Relaxed structures from a DFT study of Zn on Ge's site at the 90° Shockley partial in Ge (Fd-3m)

They can include metastable forms and reference structures, such as a clean host or a free molecule. Learned potentials proposed many of the starting structures, and made any amorphous part.

The defect in the dipole's cell (Ge575Zn, charge -1), relaxed in r2SCAN:
576
Lattice="19.6782 -19.7375 0.0104 21.9969 19.7375 -0.0297 0 0 16.0607" pbc="T T T"
Ge 20.499 -16.853 0.015
Ge 22.783 -16.019 0.014
Ge 15.716 -13.582 0.027
Ge 22.689 -13.559 0.009
Ge 18.033 -12.747 0.014
Ge 24.97 -12.693 0.007
Ge 11 -10.296 0.005
Ge 18.015 -10.276 0.011
Ge 24.945 -10.249 0.003
Ge 20.335 -9.453 0.006
Ge 20.371 -6.988 0.008
Ge 27.269 -6.989 -0.005
Ge 15.728 -6.161 0.002
Ge 22.695 -6.163 0.003
Ge 29.577 -6.185 0.017
Ge 8.614 -6.144 0.009
Ge 15.833 -3.69 0.003
Ge 22.804 -3.7 0.004
Ge 29.617 -3.739 0.028
Ge 3.83 -2.877 0.02
Ge 18.205 -2.879 0.002
Ge 25.134 -2.875 -0.005
Ge 18.522 -0.426 0.009
Ge 1.126 0.415 0.03
Ge 20.856 0.417 -0.011
Ge 7.673 2.919 -0.004
Ge 21.154 2.871 0.001
Ge 14.359 3.019 0.017
Ge 23.501 3.699 -0.001
Ge 16.661 3.764 0.003
Ge 30.67 6.075 0.017
Ge 16.723 6.202 0.007
Ge 23.616 6.163 -0.001
Ge 33.017 6.947 0.024
Ge 19.03 7.005 -0.001
Ge 25.959 6.969 0.002
Ge 25.989 9.44 -0.002
Ge 12.159 9.461 -0.013
Ge 19.051 9.455 0.002
Ge 14.46 10.258 0.023
Ge 21.356 10.279 -0.007
Ge 28.323 10.256 0.01
Ge 21.318 12.738 -0.01
Ge 28.292 12.735 -0.005
Ge 16.722 13.512 -0.015
Ge 23.624 13.563 -0.011
Ge 23.523 16.025 -0.013
Ge 18.9 16.828 -0.017
Ge 3.491 -0.413 0.081
Ge 7.949 0.45 0.072
Ge 35.496 2.825 0.083
Ge 30.617 3.564 0.083
Ge 14.434 12.691 0.057
Ge 31.924 -2.96 0.156
Ge 13.925 0.641 0.275
Ge 32.494 -0.618 0.708
Ge 11.604 0.649 1.305
Ge 34.827 -0.599 1.728
Ge 11.043 3.002 1.842
Ge 12.197 -6.087 1.943
Ge 12.233 -3.581 1.875
Ge 24.341 0.407 1.937
Ge 8.715 7.07 1.938
Ge 17.023 -16.848 2.019
Ge 19.324 -16.024 2.022
Ge 19.222 -13.562 2.017
Ge 26.122 -13.524 1.999
Ge 14.453 -12.799 2.016
Ge 21.526 -12.737 2.014
Ge 14.506 -10.307 2.009
Ge 21.496 -10.277 2.011
Ge 28.377 -10.245 1.983
Ge 16.834 -9.46 2.018
Ge 30.691 -9.489 2.003
Ge 9.845 -9.44 2.025
Ge 23.799 -9.442 2.012
Ge 30.685 -7.069 2.009
Ge 16.876 -6.981 2.022
Ge 23.829 -6.989 2.011
Ge 9.842 -6.931 2.012
Ge 19.218 -6.167 2.017
Ge 26.138 -6.171 2.003
Ge 5.034 -3.69 2.034
Ge 19.329 -3.699 2.021
Ge 26.23 -3.72 2.005
Ge 35.224 -2.996 2.009
Ge 21.676 -2.873 2.009
Ge 28.538 -2.917 2.041
Ge 7.356 -2.826 2.043
Ge 14.676 -2.818 1.988
Ge 28.799 -0.464 1.961
Ge 21.97 -0.417 1.99
Ge 17.491 0.422 2.039
Ge 39.361 0.421 1.984
Ge 4.263 2.888 2.014
Ge 17.72 2.881 2.016
Ge 24.663 2.862 1.994
Zn 34.126 3.5 1.983
Ge 27.057 3.639 1.989
Ge 20.041 3.703 2.01
Ge 6.509 3.769 1.98
Ge 13.272 3.898 1.998
Ge 34.148 5.966 1.988
Ge 27.139 6.124 1.997
Ge 20.15 6.162 2.007
Ge 13.3 6.304 2.011
Ge 29.504 6.912 2.037
Ge 15.61 7.035 2.015
Ge 22.47 6.991 2.005
Ge 29.514 9.418 2.015
Ge 15.613 9.464 2.026
Ge 22.504 9.455 2.005
Ge 17.907 10.281 2.009
Ge 24.827 10.276 2.003
Ge 17.866 12.726 2.007
Ge 24.798 12.745 2.001
Ge 20.157 13.552 2
Ge 27.119 13.578 2.003
Ge 20.053 16.002 1.992
Ge 22.332 16.848 1.992
Ge 22.009 19.312 1.999
Ge 32.973 -6.269 2.101
Ge 15.177 -0.386 2.086
Ge 4.668 0.435 2.087
Ge 31.772 2.748 2.121
Ge 32.959 -3.844 2.16
Ge 7.081 -0.355 2.196
Ge 31.061 0.384 2.406
Ge 11.741 -0.358 3.608
Ge 35.789 0.394 3.842
Ge 11.129 -2.767 3.91
Ge 38.174 -0.444 3.937
Ge 27.662 0.384 3.939
Ge 35.456 2.857 3.901
Ge 9.888 3.855 3.863
Ge 9.872 6.279 3.922
Ge 20.507 -16.849 4.028
Ge 22.788 -16.012 4.03
Ge 15.709 -13.599 4.002
Ge 22.684 -13.559 4.022
Ge 18.028 -12.759 4.02
Ge 24.974 -12.728 4.016
Ge 10.999 -10.306 4.037
Ge 18.015 -10.289 4.018
Ge 24.936 -10.283 4.015
Ge 20.335 -9.463 4.018
Ge 27.23 -9.464 3.998
Ge 13.329 -9.435 4.003
Ge 20.373 -6.999 4.018
Ge 27.233 -7.036 4.009
Ge 13.35 -6.93 3.986
Ge 29.544 -6.301 4.013
Ge 22.692 -6.167 4.017
Ge 8.684 -6.056 4.03
Ge 15.71 -6.132 4.026
Ge 29.572 -3.896 4.025
Ge 36.333 -3.765 4.04
Ge 22.801 -3.708 4.014
Ge 15.788 -3.65 4.035
Ge 8.669 -3.535 4.023
Ge 3.801 -2.887 4.031
Ge 18.181 -2.864 4.03
Ge 25.122 -2.883 4.008
Ge 3.472 -0.422 4.036
Ge 25.351 -0.425 3.986
Ge 1.146 0.423 4.009
Ge 20.874 0.415 4.034
Ge 28.161 2.818 4.046
Ge 14.294 2.908 3.982
Ge 21.167 2.871 4.015
Ge 7.622 3.018 4.014
Ge 16.606 3.711 4.018
Ge 23.515 3.696 4.003
Ge 37.781 3.66 4.003
Ge 16.701 6.166 4.021
Ge 23.628 6.165 4.007
Ge 33.018 6.931 3.971
Ge 19.011 6.982 4.013
Ge 25.974 6.975 4
Ge 12.16 7.074 4.015
Ge 19.04 9.436 4.012
Ge 12.153 9.494 4.022
Ge 26.008 9.456 4.005
Ge 14.468 10.248 4.041
Ge 21.345 10.267 4.013
Ge 28.347 10.29 4.012
Ge 21.309 12.726 4.009
Ge 28.34 12.788 4.005
Ge 16.721 13.529 4.025
Ge 23.612 13.552 4.006
Ge 23.503 16.012 3.999
Ge 18.907 16.845 3.999
Ge 18.502 -0.41 4.087
Ge 14.034 0.445 4.064
Ge 30.599 3.551 4.11
Ge 30.664 6.066 4.075
Ge 14.449 12.671 4.074
Ge 31.801 -2.994 4.181
Ge 8.049 0.629 4.299
Ge 31.237 -0.639 4.701
Ge 10.359 0.64 5.341
Ge 28.921 -0.642 5.748
Ge 34.898 -0.448 5.939
Ge 39.353 0.412 5.938
Ge 10.923 2.982 5.871
Ge 17.024 -16.858 6.025
Ge 19.325 -16.031 6.041
Ge 19.215 -13.568 6.029
Ge 26.12 -13.509 6.038
Ge 14.542 -12.756 6.016
Ge 21.521 -12.744 6.031
Ge 14.519 -10.274 6.009
Ge 21.487 -10.285 6.029
Ge 28.383 -10.256 6.001
Ge 16.851 -9.454 6.023
Ge 23.791 -9.458 6.022
Ge 30.684 -9.459 6.038
Ge 9.837 -9.437 6.038
Ge 16.886 -6.982 6.022
Ge 23.814 -7.009 6.025
Ge 30.679 -7.037 6.045
Ge 9.84 -6.935 6.038
Ge 19.227 -6.17 6.024
Ge 26.12 -6.203 6.017
Ge 12.191 -6.093 6.009
Ge 26.183 -3.766 6.02
Ge 5.016 -3.711 6.028
Ge 19.34 -3.707 6.025
Ge 12.22 -3.59 5.985
Ge 28.485 -3.019 6.007
Ge 21.687 -2.875 6.023
Ge 35.17 -2.917 6.028
Ge 7.318 -2.821 6.019
Ge 21.985 -0.421 6.036
Ge 24.318 0.421 6.015
Ge 4.269 2.901 6.027
Ge 17.706 2.873 6.029
Ge 24.63 2.876 6.027
Ge 34.35 3.645 5.996
Ge 13.232 3.743 5.998
Ge 20.037 3.696 6.019
Ge 26.998 3.682 6.022
Ge 6.521 3.793 6.043
Ge 34.217 6.127 5.995
Ge 13.268 6.19 6.007
Ge 20.147 6.159 6.021
Ge 27.117 6.153 6.022
Ge 8.731 7.048 5.957
Ge 15.575 6.991 6.029
Ge 22.472 6.98 6.016
Ge 29.476 6.952 6.041
Ge 15.595 9.432 6.045
Ge 22.504 9.445 6.017
Ge 29.501 9.444 6.029
Ge 17.898 10.248 6.02
Ge 24.827 10.263 6.014
Ge 17.87 12.692 6.016
Ge 24.793 12.732 6.01
Ge 20.152 13.554 6.016
Ge 27.111 13.56 6.011
Ge 20.057 16.012 6.01
Ge 22.341 16.851 6.009
Ge 22.036 19.32 5.984
Ge 32.979 -6.262 6.088
Ge 32.952 -3.84 6.14
Ge 14.631 -2.816 6.068
Ge 6.802 -0.383 6.128
Ge 4.499 0.432 6.067
Ge 17.32 0.428 6.096
Ge 32.001 2.817 6.114
Ge 14.894 -0.348 6.204
Ge 32.617 0.398 6.419
Ge 10.228 -0.39 7.62
Ge 10.852 -2.803 7.916
Ge 27.952 0.346 7.851
Ge 36.035 0.386 7.918
Ge 9.891 3.843 7.911
Ge 20.509 -16.853 8.047
Ge 22.79 -16.018 8.046
Ge 15.724 -13.57 8.035
Ge 22.691 -13.558 8.039
Ge 18.044 -12.744 8.041
Ge 24.971 -12.692 8.037
Ge 11.004 -10.303 8.044
Ge 18.014 -10.274 8.038
Ge 24.945 -10.249 8.034
Ge 13.342 -9.462 8.021
Ge 20.337 -9.453 8.037
Ge 27.248 -9.43 8.009
Ge 13.374 -6.972 8
Ge 20.371 -6.988 8.038
Ge 27.269 -6.989 8.025
Ge 15.727 -6.163 8.032
Ge 22.696 -6.163 8.034
Ge 29.577 -6.187 8.047
Ge 8.613 -6.14 8.041
Ge 36.32 -3.794 8.009
Ge 8.527 -3.665 8.03
Ge 15.832 -3.692 8.034
Ge 22.806 -3.7 8.035
Ge 18.203 -2.881 8.033
Ge 25.137 -2.875 8.025
Ge 18.521 -0.427 8.041
Ge 25.526 -0.429 7.958
Ge 38.34 -0.43 7.981
Ge 20.854 0.416 8.021
Ge 28.215 2.816 7.983
Ge 35.51 2.826 8.03
Ge 7.675 2.92 8.024
Ge 21.15 2.87 8.034
Ge 14.357 3.02 8.046
Ge 23.496 3.699 8.033
Ge 37.823 3.697 8.02
Ge 16.66 3.765 8.033
Ge 30.654 6.084 8.041
Ge 16.723 6.202 8.037
Ge 23.614 6.162 8.03
Ge 9.865 6.265 7.966
Ge 33.005 6.927 8.008
Ge 12.164 7.039 8.01
Ge 19.029 7.005 8.029
Ge 25.957 6.971 8.03
Ge 25.986 9.442 8.029
Ge 12.159 9.461 8.017
Ge 19.05 9.455 8.032
Ge 21.355 10.28 8.024
Ge 28.321 10.256 8.038
Ge 21.318 12.738 8.022
Ge 28.292 12.736 8.026
Ge 16.723 13.509 8.015
Ge 23.623 13.563 8.02
Ge 23.523 16.025 8.017
Ge 18.894 16.838 8.013
Ge 29.613 -3.741 8.055
Ge 3.831 -2.877 8.052
Ge 3.494 -0.412 8.113
Ge 1.131 0.415 8.061
Ge 7.95 0.451 8.101
Ge 30.634 3.579 8.058
Ge 14.46 10.258 8.054
Ge 14.433 12.691 8.086
Ge 31.923 -2.976 8.182
Ge 13.924 0.642 8.305
Ge 32.488 -0.631 8.704
Ge 11.603 0.649 9.335
Ge 34.799 -0.626 9.753
Ge 12.232 -3.581 9.906
Ge 11.042 3.002 9.873
Ge 19.227 -13.558 10.047
Ge 26.123 -13.524 10.029
Ge 14.501 -12.805 10.047
Ge 21.531 -12.734 10.044
Ge 14.496 -10.306 10.04
Ge 21.498 -10.274 10.041
Ge 28.377 -10.245 10.013
Ge 16.834 -9.469 10.049
Ge 30.691 -9.49 10.033
Ge 23.802 -9.438 10.042
Ge 30.684 -7.07 10.04
Ge 23.833 -6.985 10.041
Ge 9.842 -6.93 10.043
Ge 19.216 -6.172 10.047
Ge 26.143 -6.166 10.034
Ge 12.196 -6.087 9.973
Ge 26.239 -3.711 10.036
Ge 35.222 -3.016 10.039
Ge 21.675 -2.875 10.04
Ge 14.675 -2.818 10.018
Ge 21.97 -0.419 10.021
Ge 28.814 -0.444 9.991
Ge 24.342 0.406 9.968
Ge 39.364 0.421 10.016
Ge 4.271 2.889 10.044
Ge 17.715 2.88 10.046
Ge 24.662 2.861 10.025
Ge 34.178 3.526 10.03
Ge 27.06 3.642 10.019
Ge 20.036 3.704 10.041
Ge 6.515 3.77 10.011
Ge 13.272 3.898 10.028
Ge 34.153 6.049 10.022
Ge 27.134 6.126 10.027
Ge 20.148 6.162 10.038
Ge 13.299 6.304 10.042
Ge 15.61 7.035 10.045
Ge 22.469 6.992 10.035
Ge 8.716 7.07 9.969
Ge 29.51 9.421 10.045
Ge 22.503 9.455 10.035
Ge 17.907 10.279 10.039
Ge 24.825 10.278 10.033
Ge 17.867 12.724 10.037
Ge 24.798 12.746 10.031
Ge 20.155 13.557 10.031
Ge 27.119 13.578 10.033
Ge 20.049 16.01 10.022
Ge 22.331 16.848 10.022
Ge 22.014 19.312 10.031
Ge 17.041 -16.85 10.05
Ge 19.339 -16.018 10.053
Ge 9.842 -9.442 10.055
Ge 16.871 -6.987 10.052
Ge 32.972 -6.274 10.132
Ge 5.035 -3.689 10.064
Ge 19.326 -3.703 10.052
Ge 28.551 -2.906 10.073
Ge 7.355 -2.822 10.073
Ge 15.176 -0.386 10.116
Ge 4.672 0.436 10.117
Ge 17.489 0.422 10.07
Ge 31.713 2.769 10.146
Ge 29.499 6.915 10.068
Ge 15.613 9.464 10.057
Ge 32.953 -3.849 10.193
Ge 7.084 -0.353 10.226
Ge 31.109 0.356 10.449
Ge 11.74 -0.357 11.638
Ge 11.129 -2.766 11.94
Ge 35.754 0.358 11.861
Ge 9.889 3.856 11.894
Ge 24.975 -12.727 12.047
Ge 24.938 -10.281 12.045
Ge 20.337 -9.463 12.049
Ge 27.231 -9.462 12.028
Ge 13.332 -9.437 12.041
Ge 20.374 -6.999 12.049
Ge 27.235 -7.034 12.04
Ge 13.348 -6.93 12.016
Ge 29.546 -6.3 12.044
Ge 22.693 -6.166 12.047
Ge 22.803 -3.707 12.044
Ge 25.125 -2.882 12.039
Ge 25.355 -0.424 12.015
Ge 38.171 -0.432 11.968
Ge 1.151 0.424 12.04
Ge 27.67 0.385 11.971
Ge 35.474 2.831 12.014
Ge 14.293 2.908 12.013
Ge 21.164 2.871 12.042
Ge 7.623 3.019 12.046
Ge 16.605 3.711 12.049
Ge 23.511 3.696 12.03
Ge 37.806 3.676 12.022
Ge 23.626 6.165 12.036
Ge 9.872 6.279 11.953
Ge 19.011 6.982 12.043
Ge 25.973 6.976 12.033
Ge 12.161 7.074 12.046
Ge 19.04 9.435 12.042
Ge 26.006 9.458 12.034
Ge 21.344 10.268 12.042
Ge 28.345 10.29 12.045
Ge 21.308 12.727 12.038
Ge 28.34 12.788 12.035
Ge 23.612 13.553 12.036
Ge 23.503 16.012 12.029
Ge 18.9 16.851 12.029
Ge 20.519 -16.849 12.058
Ge 22.797 -16.01 12.059
Ge 15.717 -13.589 12.056
Ge 22.687 -13.557 12.054
Ge 18.039 -12.757 12.054
Ge 11.003 -10.31 12.06
Ge 18.015 -10.287 12.052
Ge 8.682 -6.052 12.059
Ge 15.709 -6.135 12.057
Ge 29.573 -3.893 12.059
Ge 36.332 -3.771 12.073
Ge 15.787 -3.652 12.065
Ge 8.668 -3.532 12.052
Ge 3.802 -2.888 12.061
Ge 18.18 -2.865 12.06
Ge 3.476 -0.423 12.064
Ge 18.5 -0.411 12.117
Ge 14.034 0.446 12.094
Ge 20.872 0.414 12.063
Ge 28.172 2.818 12.069
Ge 30.648 6.077 12.114
Ge 16.7 6.166 12.051
Ge 33.005 6.916 12.052
Ge 12.153 9.493 12.053
Ge 14.467 10.248 12.072
Ge 14.448 12.671 12.107
Ge 16.722 13.524 12.055
Ge 31.803 -2.994 12.217
Ge 30.623 3.57 12.195
Ge 8.05 0.629 12.33
Ge 31.248 -0.638 12.761
Ge 10.359 0.64 13.372
Ge 28.92 -0.638 13.786
Ge 10.923 2.982 13.903
Ge 14.52 -10.273 14.048
Ge 28.383 -10.256 14.032
Ge 26.121 -6.201 14.048
Ge 12.19 -6.093 14.04
Ge 12.22 -3.59 14.015
Ge 28.487 -3.017 14.041
Ge 7.319 -2.821 14.05
Ge 34.898 -0.455 13.987
Ge 24.318 0.422 14.044
Ge 39.352 0.41 13.976
Ge 24.632 2.876 14.048
Ge 13.232 3.743 14.029
Ge 20.037 3.696 14.049
Ge 27.001 3.682 14.049
Ge 13.268 6.19 14.038
Ge 8.731 7.048 13.988
Ge 22.472 6.981 14.046
Ge 22.504 9.445 14.046
Ge 24.827 10.263 14.045
Ge 17.87 12.691 14.048
Ge 24.793 12.732 14.04
Ge 20.152 13.553 14.043
Ge 27.111 13.559 14.042
Ge 20.058 16.012 14.038
Ge 22.341 16.851 14.038
Ge 22.037 19.32 14.009
Ge 17.025 -16.859 14.067
Ge 19.325 -16.031 14.059
Ge 19.216 -13.569 14.068
Ge 26.12 -13.509 14.07
Ge 14.543 -12.754 14.067
Ge 21.521 -12.744 14.063
Ge 21.488 -10.285 14.061
Ge 16.852 -9.453 14.058
Ge 23.792 -9.457 14.052
Ge 30.684 -9.459 14.068
Ge 9.836 -9.435 14.065
Ge 16.887 -6.982 14.053
Ge 23.815 -7.008 14.055
Ge 30.679 -7.037 14.076
Ge 9.84 -6.934 14.06
Ge 32.978 -6.261 14.12
Ge 19.227 -6.17 14.055
Ge 26.184 -3.764 14.052
Ge 5.016 -3.711 14.058
Ge 19.34 -3.706 14.054
Ge 21.686 -2.875 14.052
Ge 35.17 -2.921 14.058
Ge 14.631 -2.816 14.098
Ge 21.985 -0.421 14.063
Ge 4.5 0.432 14.098
Ge 17.32 0.428 14.126
Ge 4.269 2.901 14.059
Ge 17.706 2.873 14.059
Ge 34.358 3.647 14.085
Ge 6.52 3.793 14.074
Ge 34.219 6.128 14.063
Ge 20.147 6.159 14.05
Ge 27.117 6.153 14.052
Ge 15.575 6.99 14.06
Ge 29.476 6.953 14.094
Ge 15.595 9.432 14.076
Ge 29.502 9.445 14.06
Ge 17.898 10.248 14.051
Ge 32.951 -3.839 14.179
Ge 6.802 -0.383 14.159
Ge 14.894 -0.348 14.233
Ge 32.007 2.821 14.196
Ge 32.625 0.4 14.481
Ge 10.227 -0.39 15.651
Ge 10.852 -2.804 15.947
Ge 27.943 0.349 15.887
Ge 36.06 0.408 15.934
Ge 9.89 3.842 15.943
Ge 27.247 -9.43 16.039
Ge 13.376 -6.971 16.03
Ge 36.32 -3.79 16.045
Ge 25.522 -0.43 15.987
Ge 38.339 -0.448 16.013
Ge 28.21 2.819 16.007
Ge 37.797 3.678 16.036
Ge 9.864 6.265 15.997
Ge 12.164 7.039 16.04
Ge 13.339 -9.459 16.059
Ge 8.527 -3.668 16.058
